Relaxed structures: MgAgAlSe3

The Al and Ag atoms of MgAgAlSe3 were arranged in different patterns on the sites that they share. All patterns used one cell of 12 atoms with 4 of these sites, and the atoms and the lattice relaxed.

MgAgAlSe3 (Cm), Cm order with 71% unlike pairs, relaxed in HSE06 (VASP):
{"group": "Cm", "cell": {"a": 13.779, "b": 4.062, "c": 6.031, "beta": 115.78}, "sites": [["Ag", "2a", 0.4995, 0.5, 0.9941], ["Al", "2a", 0.3391, 0, 0.3223], ["Mg", "2a", 0.1713, 0.5, 0.6736], ["Se", "2a", 0.1825, 0, 0.9391], ["Se", "2a", 0.3308, 0.5, 0.5476], ["Se", "2a", 0.4989, 0, 0.2773]]}

MgAgAlSe3 (Cm), Cm order with 71% unlike pairs, relaxed in PBEsol (GPAW) (doubtful: it relaxed to a cell whose proportions differ from the given one's by over 8%):
{"group": "Cm", "cell": {"a": 13.66, "b": 4.06, "c": 5.966, "beta": 115.68}, "sites": [["Ag", "2a", 0.4985, 0.5, 0.9947], ["Al", "2a", 0.3397, 0, 0.3227], ["Mg", "2a", 0.1713, 0.5, 0.6743], ["Se", "2a", 0.1791, 0, 0.9397], ["Se", "2a", 0.3337, 0.5, 0.5542], ["Se", "2a", 0.4997, 0, 0.2685]]}

MgAgAlSe3 (started in Cm), Cm order with 71% unlike pairs, relaxed in r2SCAN (VASP):
12
Lattice="2.0281 2.9813 -6.1921 -2.0264 -3.0334 -6.1942 -4.0545 6.0146 0.0033" pbc="T T T"
Al -2.026 3.062 -10.394
Se 0.001 1.652 -10.292
Se -2.025 4.433 -8.45
Mg -4.052 5.963 -8.308
Ag -2.027 -2.992 -6.185
Se -4.054 1.314 -6.182
Se 0 1.314 -6.183
Ag -2.027 3.023 -6.182
Al 0 0.081 -4.203
Se -2.027 4.685 -4.097
Se 0.001 1.451 -2.259
Mg -2.026 2.982 -2.117

MgAgAlSe3 (Cc), relaxed in PBEsol (GPAW) (doubtful: it relaxed to a cell whose proportions differ from the given one's by over 8%):
{"group": "Cc", "cell": {"a": 7.044, "b": 12.609, "c": 7.0, "beta": 106.83}, "sites": [["Ag", "4a", 0.065, 0.0918, 0.5035], ["Al", "4a", 0.086, 0.4215, 0.5157], ["Mg", "4a", 0.0682, 0.2519, 0.0047], ["Se", "4a", 0.4344, 0.4162, 0.6161], ["Se", "4a", 0.4468, 0.2318, 0.1248], ["Se", "4a", 0.4568, 0.0754, 0.6501]]}

MgAgAlSe3 (Cc), relaxed in r2SCAN (VASP):
{"group": "Cc", "cell": {"a": 7.086, "b": 12.687, "c": 6.99, "beta": 106.2}, "sites": [["Ag", "4a", 0.0676, 0.0886, 0.5095], ["Al", "4a", 0.0856, 0.4203, 0.5145], ["Mg", "4a", 0.0685, 0.2525, 0.0017], ["Se", "4a", 0.4289, 0.4115, 0.6152], ["Se", "4a", 0.4433, 0.2303, 0.1233], ["Se", "4a", 0.4633, 0.0747, 0.6506]]}

MgAgAlSe3 (Cm), Cm order with 57% unlike pairs, relaxed in HSE06 (VASP):
{"group": "Cm", "cell": {"a": 7.129, "b": 12.532, "c": 7.217, "beta": 107.82}, "sites": [["Ag", "4b", 0.3448, 0.173, 0.4919], ["Al", "4b", 0.3393, 0.3338, 0.0128], ["Mg", "2a", 0.3115, 0.5, 0.4671], ["Mg", "2a", 0.3386, 0, 0.005], ["Se", "2a", 0.436, 0.5, 0.866], ["Se", "2a", 0.4523, 0, 0.3613], ["Se", "4b", 0.4573, 0.3419, 0.3479], ["Se", "4b", 0.4762, 0.1803, 0.8829]]}

MgAgAlSe3 (Cm), Cm order with 57% unlike pairs, relaxed in PBEsol (GPAW) (doubtful: it relaxed to a cell whose proportions differ from the given one's by over 8%):
{"group": "Cm", "cell": {"a": 7.109, "b": 12.485, "c": 7.134, "beta": 108.17}, "sites": [["Ag", "4b", 0.3469, 0.174, 0.49], ["Al", "4b", 0.3388, 0.3334, 0.0138], ["Mg", "2a", 0.3089, 0.5, 0.4685], ["Mg", "2a", 0.337, 0, 0.9999], ["Se", "2a", 0.4352, 0.5, 0.8659], ["Se", "2a", 0.4472, 0, 0.3625], ["Se", "4b", 0.4633, 0.3415, 0.3553], ["Se", "4b", 0.4736, 0.18, 0.8777]]}

MgAgAlSe3 (Cm), Cm order with 57% unlike pairs, relaxed in r2SCAN (VASP):
{"group": "Cm", "cell": {"a": 7.108, "b": 12.516, "c": 7.193, "beta": 107.75}, "sites": [["Ag", "4b", 0.3111, 0.1733, 0.5069], ["Al", "4b", 0.3182, 0.3337, 0.9871], ["Mg", "2a", 0.3199, 0, 0.9974], ["Mg", "2a", 0.3461, 0.5, 0.5313], ["Se", "2a", 0.2063, 0, 0.6398], ["Se", "2a", 0.2215, 0.5, 0.1349], ["Se", "4b", 0.1818, 0.1801, 0.1179], ["Se", "4b", 0.1991, 0.3421, 0.6512]]}
